Relaxed structures: I4/mmm Sr4P2O(001) on R-3m RbLuO2(0001)

5 cells of Sr4P2O(001) on 12 of RbLuO2(0001), with [1-10] along [1-210]; the film is strained by +3.2% and −0.7% in the plane and −0.4% along its normal. The learned potential PET-MAD placed the film on the substrate, for up to three pairs of terminations. DFT then relaxed up to 6 Å on each side of the interface, with the rest of the substrate held and the rest of the film rigid, and the same atoms of each slab alone.

The interface (36 Lu, 87 O, 30 P, 36 Rb and 60 Sr atoms), relaxed in r2SCAN+rVV10:
249
Lattice="-6.7329 0 0 3.3664 -17.4926 0 0 0 57.6" pbc="T T F"
Rb -1.775 -14.633 7.08
Rb -3.459 -11.717 7.08
Rb 1.591 -8.802 7.08
Rb -0.092 -5.886 7.08
Rb -1.775 -2.971 7.08
Rb -3.459 -0.056 7.08
O -0.053 -15.578 8.959
O -3.331 -15.527 9.04
O -1.737 -12.663 8.959
O 1.719 -12.611 9.04
O -3.42 -9.748 8.959
O 0.036 -9.696 9.04
O -5.103 -6.832 8.959
O -1.648 -6.78 9.04
O -3.331 -3.865 9.04
O -0.053 -3.917 8.959
O -1.737 -1.001 8.959
O -5.014 -0.95 9.04
Lu 1.692 -16.514 10.039
Lu 0.008 -13.599 10.039
Lu -1.675 -10.683 10.039
Lu -3.358 -7.768 10.039
Lu -5.041 -4.853 10.039
Lu 0.008 -1.937 10.039
Lu -1.699 -16.528 10.143
Lu -3.382 -13.613 10.143
Lu 1.668 -10.697 10.143
Lu -0.015 -7.782 10.143
Lu -1.699 -4.866 10.143
Lu -3.382 -1.951 10.143
O 1.657 -14.592 11.231
O -0.026 -11.677 11.231
O -1.709 -8.761 11.231
O -3.393 -5.846 11.231
O -5.076 -2.93 11.231
O -0.026 -0.015 11.231
O 0.015 -17.483 11.268
O -1.668 -14.568 11.268
O -3.351 -11.652 11.268
O -5.034 -8.737 11.268
O 0.015 -5.821 11.268
O -1.668 -2.906 11.268
Rb -3.366 -15.549 13.317
Rb 0 -15.549 13.317
Rb -1.683 -12.633 13.317
Rb 1.683 -12.633 13.317
Rb -3.366 -9.718 13.317
Rb 0 -9.718 13.317
Rb -5.05 -6.803 13.317
Rb -1.683 -6.803 13.317
Rb -3.366 -3.887 13.317
Rb 0 -3.887 13.317
Rb -5.05 -0.972 13.317
Rb -1.683 -0.972 13.317
O -1.683 -16.521 15.428
O 1.683 -16.521 15.428
O -3.366 -13.605 15.428
O 0 -13.605 15.428
O -1.683 -10.69 15.428
O 1.683 -10.69 15.428
O -3.366 -7.774 15.428
O 0 -7.774 15.428
O -5.05 -4.859 15.428
O -1.683 -4.859 15.428
O -3.366 -1.944 15.428
O 0 -1.944 15.428
Lu -1.683 -14.577 16.539
Lu 1.683 -14.577 16.539
Lu -3.366 -11.662 16.539
Lu 0 -11.662 16.539
Lu -1.683 -8.746 16.539
Lu 1.683 -8.746 16.539
Lu -3.366 -5.831 16.539
Lu 0 -5.831 16.539
Lu -5.05 -2.915 16.539
Lu -1.683 -2.915 16.539
Lu -3.366 0 16.539
Lu 0 0 16.539
O -3.366 -15.549 17.651
O 0 -15.549 17.651
O -1.683 -12.633 17.651
O 1.683 -12.633 17.651
O -3.366 -9.718 17.651
O 0 -9.718 17.651
O -5.05 -6.803 17.651
O -1.683 -6.803 17.651
O -3.366 -3.887 17.651
O 0 -3.887 17.651
O -5.05 -0.972 17.651
O -1.683 -0.972 17.651
Rb -1.683 -16.521 19.762
Rb 1.683 -16.521 19.762
Rb -3.366 -13.605 19.762
Rb 0 -13.605 19.762
Rb -1.683 -10.69 19.762
Rb 1.683 -10.69 19.762
Rb -3.366 -7.774 19.762
Rb 0 -7.774 19.762
Rb -5.05 -4.859 19.762
Rb -1.683 -4.859 19.762
Rb -3.366 -1.944 19.762
Rb 0 -1.944 19.762
O -1.715 -14.592 21.849
O -3.351 -17.481 21.905
O 1.714 -14.56 21.898
O -3.391 -11.67 21.852
O 0.032 -11.642 21.897
O 1.664 -8.755 21.851
O -1.655 -8.727 21.896
O -3.341 -5.82 21.886
O -0.025 -5.84 21.861
O -5.042 -2.897 21.894
O -1.704 -2.925 21.857
O -3.396 -0.02 21.853
Lu 0.007 -15.542 22.916
Lu -1.671 -12.628 22.922
Lu -3.352 -9.711 22.914
Lu -5.042 -6.79 22.92
Lu 0.002 -3.877 22.948
Lu -1.677 -0.968 22.937
Lu -0.014 -9.724 23.043
Lu -3.39 -3.901 23.017
Lu -5.082 -0.982 23.041
Lu -3.388 -15.555 23.056
Lu 1.668 -12.643 23.053
Lu -1.693 -6.808 23.054
O 1.628 -16.545 24.035
O -0.042 -13.63 24.015
O -1.721 -10.707 24.024
O -3.408 -7.794 24.046
O -5.076 -4.878 24.024
O -1.631 -16.492 24.118
O -3.307 -13.57 24.131
O 1.742 -10.649 24.127
O 0.057 -7.742 24.123
O -1.651 -4.84 24.116
O -0.058 -1.974 24.075
O -3.34 -1.915 24.11
Rb 0.07 -17.481 25.877
Rb -1.546 -14.518 25.92
Rb -3.238 -11.545 25.912
Rb -4.929 -8.663 25.893
Rb 0.155 -5.727 25.949
Rb -1.79 -2.958 25.951
Sr -2.872 -6.68 28.927
Sr -6.04 -1.921 28.925
Sr 0.635 -16.424 29.23
Sr -2.918 -13.136 29.239
Sr 0.388 -9.716 29.156
P 0.514 -6.409 29.564
P -2.846 -2.222 29.568
P -2.824 -16.428 29.712
P 0.52 -13.095 29.746
P -2.865 -9.704 29.668
Sr -1.166 -4.305 31.343
O -2.849 -6.107 31.388
O -6.187 -2.539 31.402
Sr -4.536 -4.34 31.464
O 0.543 -16.55 31.808
Sr -1.147 -14.807 31.844
O -2.854 -13.075 31.809
Sr 2.179 -11.334 31.828
O 0.497 -9.597 31.768
Sr -4.54 -7.849 31.787
Sr -1.146 -7.802 31.83
Sr -4.495 -0.822 31.845
Sr -1.151 -0.839 31.814
Sr 2.216 -14.818 31.921
Sr -1.186 -11.327 31.858
P -2.842 -16.571 33.952
P 0.524 -13.072 33.952
P -2.842 -9.574 33.952
P 0.524 -6.075 33.952
P -2.842 -2.577 33.952
Sr 0.522 -16.571 34.593
Sr -2.844 -13.073 34.593
Sr 0.522 -9.574 34.593
Sr -2.844 -6.075 34.593
Sr -6.21 -2.577 34.593
Sr -2.845 -16.571 36.975
Sr 0.521 -13.073 36.975
Sr -2.845 -9.574 36.975
Sr 0.521 -6.076 36.975
Sr -2.845 -2.577 36.975
P 0.521 -16.571 37.617
P -2.846 -13.072 37.617
P 0.521 -9.574 37.617
P -2.846 -6.075 37.617
P -6.212 -2.577 37.617
O -2.844 -16.57 39.753
Sr -1.16 -14.822 39.753
Sr 2.206 -14.821 39.754
O 0.523 -13.071 39.753
Sr -4.527 -11.323 39.753
Sr -1.16 -11.323 39.754
O -2.844 -9.573 39.753
Sr -4.527 -7.824 39.754
Sr -1.16 -7.824 39.753
O 0.523 -6.074 39.753
Sr -4.527 -4.326 39.753
Sr -1.16 -4.326 39.754
O -2.844 -2.576 39.753
Sr -4.527 -0.827 39.754
Sr -1.16 -0.828 39.753
P 0.524 -16.571 41.891
P -2.842 -13.072 41.891
P 0.524 -9.574 41.891
P -2.842 -6.075 41.891
P -6.209 -2.577 41.891
Sr -2.844 -16.571 42.532
Sr 0.522 -13.073 42.532
Sr -2.844 -9.574 42.532
Sr 0.522 -6.075 42.532
Sr -2.844 -2.577 42.532
Sr 0.521 -16.571 44.914
Sr -2.845 -13.073 44.914
Sr 0.521 -9.574 44.914
Sr -2.845 -6.076 44.914
Sr -6.212 -2.577 44.914
P -2.846 -16.571 45.556
P 0.521 -13.072 45.556
P -2.846 -9.574 45.556
P 0.521 -6.075 45.556
P -2.846 -2.577 45.556
Sr -1.162 -14.822 47.745
Sr 2.207 -14.823 47.744
Sr -4.529 -11.323 47.745
Sr -1.16 -11.325 47.744
Sr -4.526 -7.826 47.744
Sr -1.162 -7.825 47.745
Sr -4.529 -4.326 47.745
Sr -1.16 -4.328 47.744
Sr -4.526 -0.829 47.744
Sr -1.162 -0.828 47.745
O 0.523 -16.571 47.853
O -2.844 -13.072 47.853
O 0.523 -9.574 47.853
O -2.844 -6.075 47.853
O -6.21 -2.577 47.853
P -2.843 -16.586 49.872
P 0.523 -13.088 49.872
P -2.843 -9.589 49.872
P 0.523 -6.091 49.872
P -2.843 -2.592 49.872
Sr 0.518 -16.553 50.433
Sr -2.848 -13.054 50.433
Sr 0.518 -9.556 50.433
Sr -2.848 -6.058 50.433
Sr -6.215 -2.559 50.433

The strained slab of I4/mmm Sr4P2O(001) alone (15 O, 30 P and 60 Sr atoms), relaxed in r2SCAN+rVV10:
105
Lattice="-6.7329 0 0 3.3664 -17.4926 0 0 0 34.56" pbc="T T F"
Sr -2.861 -6.492 6.612
Sr -6.199 -2.138 6.611
Sr 0.51 -16.578 6.71
Sr -2.852 -13.074 6.692
Sr 0.511 -9.524 6.707
P -2.848 -16.528 7.232
P 0.515 -13.075 7.244
P -2.853 -9.593 7.23
P 0.519 -6.298 7.193
P -2.858 -2.334 7.193
O -2.852 -6.086 9.105
Sr -4.557 -4.336 9.131
Sr -1.191 -4.295 9.113
O -6.218 -2.546 9.103
O 0.516 -16.549 9.317
O -2.851 -13.063 9.257
Sr -1.178 -11.307 9.346
Sr 2.18 -11.335 9.344
O 0.515 -9.575 9.307
Sr -1.158 -14.8 9.355
Sr 2.201 -14.811 9.355
Sr -4.526 -7.838 9.403
Sr -1.14 -7.798 9.403
Sr -4.518 -0.82 9.404
Sr -1.173 -0.809 9.397
P -2.849 -16.561 11.504
P 0.517 -13.062 11.504
P -2.849 -9.564 11.504
P 0.517 -6.065 11.504
P -2.849 -2.567 11.504
Sr 0.515 -16.561 12.145
Sr -2.851 -13.063 12.145
Sr 0.515 -9.564 12.145
Sr -2.851 -6.066 12.145
Sr -6.218 -2.567 12.145
Sr -2.852 -16.561 14.527
Sr 0.514 -13.063 14.527
Sr -2.852 -9.564 14.527
Sr 0.514 -6.066 14.527
Sr -2.852 -2.567 14.527
P 0.514 -16.561 15.169
P -2.853 -13.062 15.169
P 0.514 -9.564 15.169
P -2.853 -6.066 15.169
P -6.219 -2.567 15.169
O -2.851 -16.56 17.305
Sr -1.167 -14.812 17.305
Sr 2.199 -14.811 17.306
O 0.516 -13.061 17.305
Sr -4.534 -11.313 17.305
Sr -1.167 -11.313 17.306
O -2.851 -9.563 17.305
Sr -4.534 -7.814 17.306
Sr -1.167 -7.814 17.305
O 0.516 -6.064 17.305
Sr -4.534 -4.316 17.305
Sr -1.167 -4.316 17.306
O -2.851 -2.566 17.305
Sr -4.534 -0.817 17.306
Sr -1.167 -0.818 17.305
P 0.517 -16.561 19.443
P -2.849 -13.062 19.443
P 0.517 -9.564 19.443
P -2.849 -6.065 19.443
P -6.216 -2.567 19.443
Sr -2.851 -16.561 20.084
Sr 0.515 -13.063 20.084
Sr -2.851 -9.564 20.084
Sr 0.515 -6.066 20.084
Sr -2.851 -2.567 20.084
Sr 0.514 -16.561 22.466
Sr -2.852 -13.063 22.466
Sr 0.514 -9.564 22.466
Sr -2.852 -6.066 22.466
Sr -6.219 -2.567 22.466
P -2.853 -16.561 23.108
P 0.514 -13.062 23.108
P -2.853 -9.564 23.108
P 0.514 -6.066 23.108
P -2.853 -2.567 23.108
Sr -1.169 -14.812 25.296
Sr 2.2 -14.813 25.296
Sr -4.536 -11.313 25.296
Sr -1.167 -11.315 25.296
Sr -4.533 -7.816 25.296
Sr -1.169 -7.815 25.296
Sr -4.536 -4.316 25.296
Sr -1.167 -4.318 25.296
Sr -4.533 -0.819 25.296
Sr -1.169 -0.818 25.296
O 0.516 -16.561 25.405
O -2.851 -13.062 25.405
O 0.516 -9.564 25.405
O -2.851 -6.065 25.405
O -6.217 -2.567 25.405
P -2.85 -16.576 27.424
P 0.516 -13.078 27.424
P -2.85 -9.579 27.424
P 0.516 -6.081 27.424
P -2.85 -2.582 27.424
Sr 0.511 -16.543 27.985
Sr -2.855 -13.044 27.985
Sr 0.511 -9.546 27.985
Sr -2.855 -6.047 27.985
Sr -6.222 -2.549 27.985
